Relaxed structures from a DFT study of one Al atom on free-standing monolayer 1T-PtS2 with one S vacancy in the upper face

They can include metastable forms and reference structures, such as a clean host or a free molecule. Learned potentials proposed many of the starting structures, and made any amorphous part.

A slab (AlPt16S31, net moment 1 μB), relaxed in r2SCAN+rVV10:
48
Lattice="14.0943 0 0 -7.0471 12.206 0 0 0 16" pbc="T T F"
S 3.694 2.135 6.659
S 10.431 2.131 6.694
S 7.058 7.972 6.691
S 7.05 2.04 6.758
S -1.756 5.084 6.824
S 1.744 5.082 6.811
S 5.289 5.092 6.757
S 8.816 5.094 6.767
S -0.014 8.135 6.808
S 3.51 8.141 6.802
S -3.528 8.152 6.825
S -1.78 11.183 6.813
S 1.754 11.182 6.803
S -0.016 2 6.911
S -5.33 11.203 6.912
S 5.281 11.193 6.895
Pt 5.309 1.03 8.026
Pt 8.79 1.031 8.02
Pt 3.543 4.09 8.023
Pt 7.049 4.074 8.003
Pt 10.558 4.076 8.044
Pt 5.284 7.102 8.018
Pt 8.806 7.112 8.045
Pt 12.239 1.036 8.129
Pt 1.847 1.075 8.119
Pt -0.002 4.071 8.093
Pt -1.767 7.123 8.067
Pt 1.751 7.119 8.054
Pt 7.01 10.088 8.128
Pt -3.53 10.178 8.095
Pt -0.011 10.171 8.056
Pt 3.497 10.161 8.08
Al 0.044 0.024 9.077
S 3.585 0.034 9.316
S 7.055 0.001 9.299
S 1.817 3.099 9.315
S 5.302 3.067 9.258
S 8.79 3.058 9.275
S 12.297 3.074 9.341
S -0.002 6.11 9.313
S 3.523 6.116 9.298
S 7.038 6.089 9.273
S 10.565 6.103 9.316
S 1.739 9.146 9.308
S 5.245 9.102 9.33
S 8.804 9.117 9.339
S -1.763 9.157 9.314
S 3.457 12.203 9.333

A slab (AlPt16S31, net moment 1 μB), relaxed in r2SCAN+rVV10:
48
Lattice="14.0943 0 0 -7.0471 12.206 0 0 0 16" pbc="T T F"
Al -7.041 12.202 6.135
S -0.017 2.087 7.178
S 3.678 2.12 7.216
S 7.05 7.961 7.216
S -5.258 11.173 7.178
S 5.231 11.177 7.178
S 7.057 2.031 7.342
S 10.495 2.078 7.289
S 1.755 5.102 7.337
S 5.293 5.081 7.331
S 8.816 5.079 7.342
S -3.517 8.14 7.345
S -0.009 8.142 7.334
S 3.506 8.136 7.337
S -1.76 11.182 7.345
S -1.762 5.101 7.351
S 1.748 11.181 7.351
Pt 1.725 1.025 8.41
Pt 12.34 1.012 8.422
Pt 7.022 10.2 8.41
Pt 5.271 1.023 8.571
Pt 8.822 1.016 8.589
Pt 0.002 4.097 8.594
Pt 3.528 4.065 8.56
Pt 7.051 4.067 8.586
Pt 10.578 4.057 8.589
Pt -1.768 7.126 8.589
Pt 1.757 7.123 8.581
Pt 5.291 7.118 8.56
Pt 8.797 7.13 8.571
Pt -3.516 10.167 8.591
Pt -0.008 10.174 8.589
Pt 3.5 10.155 8.594
S 3.422 0.047 9.746
S 1.75 2.965 9.744
S 5.355 9.208 9.744
S 8.718 9.219 9.746
S 7.042 0.004 9.838
S 10.664 0.018 9.777
S 8.813 3.049 9.842
S 12.364 2.961 9.777
S 5.279 3.054 9.823
S 3.52 6.105 9.828
S 7.042 6.107 9.823
S 10.565 6.105 9.838
S -0.002 6.161 9.865
S -1.732 9.137 9.863
S 1.711 9.127 9.865

A slab (AlPt16S31, net moment 1 μB), relaxed in r2SCAN+rVV10:
48
Lattice="14.0943 0 0 -7.0471 12.206 0 0 0 16" pbc="T T F"
Al -0.001 3.979 5.926
S -0.002 1.984 7.534
S 3.662 2.1 7.475
S 10.423 2.102 7.471
S -1.775 5.072 7.504
S 1.772 5.072 7.505
S -3.531 8.145 7.543
S 3.528 8.146 7.545
S -0.001 8.159 7.53
S -5.294 11.188 7.539
S 5.291 11.189 7.54
S 7.044 2.049 7.574
S 5.299 5.092 7.562
S 8.79 5.092 7.561
S 7.045 8.119 7.556
S -1.755 11.206 7.558
S 1.752 11.206 7.558
Pt 1.761 0.977 8.736
Pt 12.331 0.978 8.737
Pt 7.046 10.206 8.743
Pt 5.285 1.027 8.813
Pt 8.805 1.027 8.812
Pt -0.002 4.045 8.803
Pt 3.528 4.046 8.797
Pt 10.561 4.046 8.796
Pt 7.045 4.08 8.824
Pt -1.758 7.132 8.776
Pt 1.754 7.132 8.777
Pt 5.29 7.146 8.808
Pt 8.801 7.145 8.807
Pt -3.527 10.18 8.786
Pt -0.002 10.176 8.803
Pt 3.524 10.181 8.786
S 3.472 0.008 10.017
S 10.618 0.01 10.016
S 1.75 2.996 10.016
S 12.339 2.996 10.015
S -3.513 6.107 10.035
S -0.002 6.095 10.03
S 3.509 6.107 10.036
S -1.766 9.142 10.036
S 1.762 9.143 10.037
S -5.303 9.207 10.038
S 5.3 9.208 10.038
S 5.276 3.062 10.063
S 8.814 3.063 10.062
S 7.046 6.126 10.066
S -0.002 12.198 10.074

A slab (AlPt16S31, net moment 1 μB), relaxed in r2SCAN+rVV10:
48
Lattice="14.0943 0 0 -7.0471 12.206 0 0 0 16" pbc="T T F"
Al 7.036 12.202 6.134
S 0.013 2.087 7.178
S 10.413 2.12 7.216
S 7.04 7.962 7.217
S -5.235 11.177 7.177
S 5.253 11.173 7.18
S 7.032 2.031 7.341
S 3.594 2.078 7.29
S -1.758 5.101 7.338
S 5.274 5.078 7.34
S 8.797 5.082 7.33
S -3.51 8.136 7.338
S 0.005 8.142 7.337
S 3.513 8.14 7.346
S 1.757 11.182 7.345
S 1.757 5.101 7.352
S -1.753 11.181 7.352
Pt 1.749 1.012 8.421
Pt 12.367 1.024 8.41
Pt 7.068 10.202 8.41
Pt 5.268 1.016 8.589
Pt 8.819 1.023 8.57
Pt -0.007 4.098 8.595
Pt 3.512 4.057 8.589
Pt 7.039 4.067 8.585
Pt 10.562 4.065 8.559
Pt -1.761 7.123 8.582
Pt 1.764 7.126 8.59
Pt 5.293 7.13 8.571
Pt 8.8 7.118 8.559
Pt -3.504 10.155 8.594
Pt 0.004 10.175 8.589
Pt 3.511 10.167 8.592
S 10.668 0.046 9.746
S 12.34 2.964 9.744
S 5.372 9.22 9.746
S 8.735 9.209 9.743
S 3.424 0.017 9.776
S 7.049 0.005 9.837
S 1.726 2.96 9.777
S 5.277 3.049 9.841
S 8.811 3.054 9.821
S -3.525 6.105 9.828
S 3.527 6.105 9.838
S 7.048 6.107 9.821
S -0.002 6.161 9.866
S -1.715 9.127 9.866
S 1.727 9.137 9.863

A slab (AlPt16S31, net moment 1 μB), relaxed in r2SCAN+rVV10:
48
Lattice="14.0943 0 0 -7.0471 12.206 0 0 0 16" pbc="T T F"
S 0.167 2.173 6.553
S 5.248 10.975 6.553
S 10.391 2.139 6.664
S 3.561 2.042 6.927
S -1.794 5.106 6.889
S 1.761 5.117 6.894
S 5.295 5.081 6.943
S 3.496 8.123 6.894
S 7.059 8.101 6.927
S -0.033 8.156 6.933
S -5.352 11.228 6.907
S 1.729 11.207 6.888
Al 12.334 1.016 6.984
S 7.027 2.016 6.985
S 8.815 5.112 6.986
S -3.558 8.16 6.967
S -1.799 11.207 6.966
Pt 1.628 1.027 8.099
Pt -0.02 4.061 8.077
Pt 3.521 10.193 8.076
Pt 6.972 10.282 8.099
Pt 5.256 1.021 8.229
Pt 8.858 1.017 8.152
Pt 10.595 4.026 8.153
Pt 3.497 4.063 8.17
Pt 7.044 4.07 8.208
Pt -1.786 7.126 8.177
Pt 1.744 7.13 8.165
Pt 5.277 7.146 8.169
Pt 8.791 7.144 8.23
Pt -3.588 10.209 8.181
Pt -0.017 10.189 8.177
Pt 13.007 0.628 9.166
S 3.37 0.048 9.407
S 7.097 0.017 9.435
S -1.657 2.951 9.404
S 1.69 3.038 9.355
S 8.846 3.03 9.422
S 5.259 3.069 9.447
S -0.021 6.053 9.387
S 3.507 6.113 9.403
S 7.019 6.117 9.447
S 10.581 6.052 9.436
S -1.795 9.174 9.431
S 1.794 9.198 9.387
S 5.261 9.224 9.355
S 8.69 9.264 9.408
S 3.662 12.167 9.404

A slab (AlPt16S31, net moment 1 μB), relaxed in r2SCAN+rVV10:
48
Lattice="14.0943 0 0 -7.0471 12.206 0 0 0 16" pbc="T T F"
S 3.654 2.127 6.694
S 10.393 2.132 6.658
S 7.029 7.968 6.687
S 7.037 2.037 6.755
S -1.751 5.081 6.808
S 1.75 5.083 6.822
S 5.271 5.093 6.764
S 8.799 5.09 6.754
S -3.517 8.141 6.799
S 0.008 8.135 6.806
S 3.522 8.152 6.824
S -1.761 11.181 6.802
S 1.774 11.182 6.813
S 0.01 2 6.912
S -5.288 11.194 6.896
S 5.325 11.205 6.916
Pt 5.296 1.03 8.02
Pt 8.779 1.028 8.026
Pt 3.529 4.075 8.042
Pt 7.038 4.072 7.999
Pt 10.543 4.09 8.019
Pt 5.281 7.11 8.044
Pt 8.805 7.099 8.015
Pt 1.848 1.038 8.131
Pt 12.242 1.078 8.122
Pt -0.005 4.072 8.092
Pt -1.758 7.118 8.051
Pt 1.76 7.123 8.065
Pt 7.079 10.086 8.129
Pt -3.504 10.159 8.079
Pt 0.005 10.17 8.054
Pt 3.524 10.177 8.096
Al 14.04 0.016 9.076
S 7.031 0 9.299
S 10.503 0.034 9.318
S 1.79 3.076 9.342
S 5.297 3.057 9.273
S 8.785 3.067 9.255
S 12.27 3.102 9.316
S -3.528 6.115 9.294
S -0.005 6.111 9.311
S 3.521 6.101 9.314
S 7.05 6.087 9.269
S -5.251 9.098 9.327
S -1.746 9.145 9.305
S 5.285 9.114 9.338
S 1.756 9.156 9.313
S -3.465 12.201 9.334

A slab (Pt16S31), relaxed in r2SCAN+rVV10:
47
Lattice="14.0943 0 0 -7.0471 12.206 0 0 0 16" pbc="T T F"
S -0.006 2.025 6.714
S -5.3 11.196 6.714
S 5.289 11.196 6.714
S 3.528 2.042 6.775
S 7.042 2.044 6.791
S 10.556 2.042 6.775
S -1.774 5.08 6.754
S 1.763 5.08 6.753
S 5.287 5.084 6.79
S 8.797 5.084 6.791
S -3.539 8.137 6.754
S -0.005 8.139 6.752
S 3.528 8.137 6.753
S 7.042 8.128 6.775
S -1.771 11.2 6.753
S 1.76 11.201 6.753
Pt 1.709 0.992 7.929
Pt 12.375 0.991 7.93
Pt 7.041 10.229 7.93
Pt 5.258 1.016 8.024
Pt 8.825 1.016 8.024
Pt -0.005 4.058 7.982
Pt 3.505 4.053 8.024
Pt 7.042 4.071 8.049
Pt 10.579 4.053 8.025
Pt -1.77 7.12 7.998
Pt 1.759 7.12 7.997
Pt 5.289 7.142 8.024
Pt 8.795 7.142 8.025
Pt -3.54 10.18 7.982
Pt -0.005 10.177 7.997
Pt 3.529 10.18 7.981
S -1.728 2.999 9.234
S 1.718 2.999 9.233
S -0.005 6.098 9.239
S -5.319 9.217 9.234
S -1.773 9.16 9.24
S 1.762 9.16 9.239
S 5.308 9.217 9.234
S -3.595 12.202 9.234
S 3.585 12.201 9.234
S 7.042 0.002 9.253
S 5.269 3.047 9.286
S 8.815 3.047 9.286
S 3.518 6.105 9.252
S 7.042 6.118 9.286
S 10.566 6.105 9.253
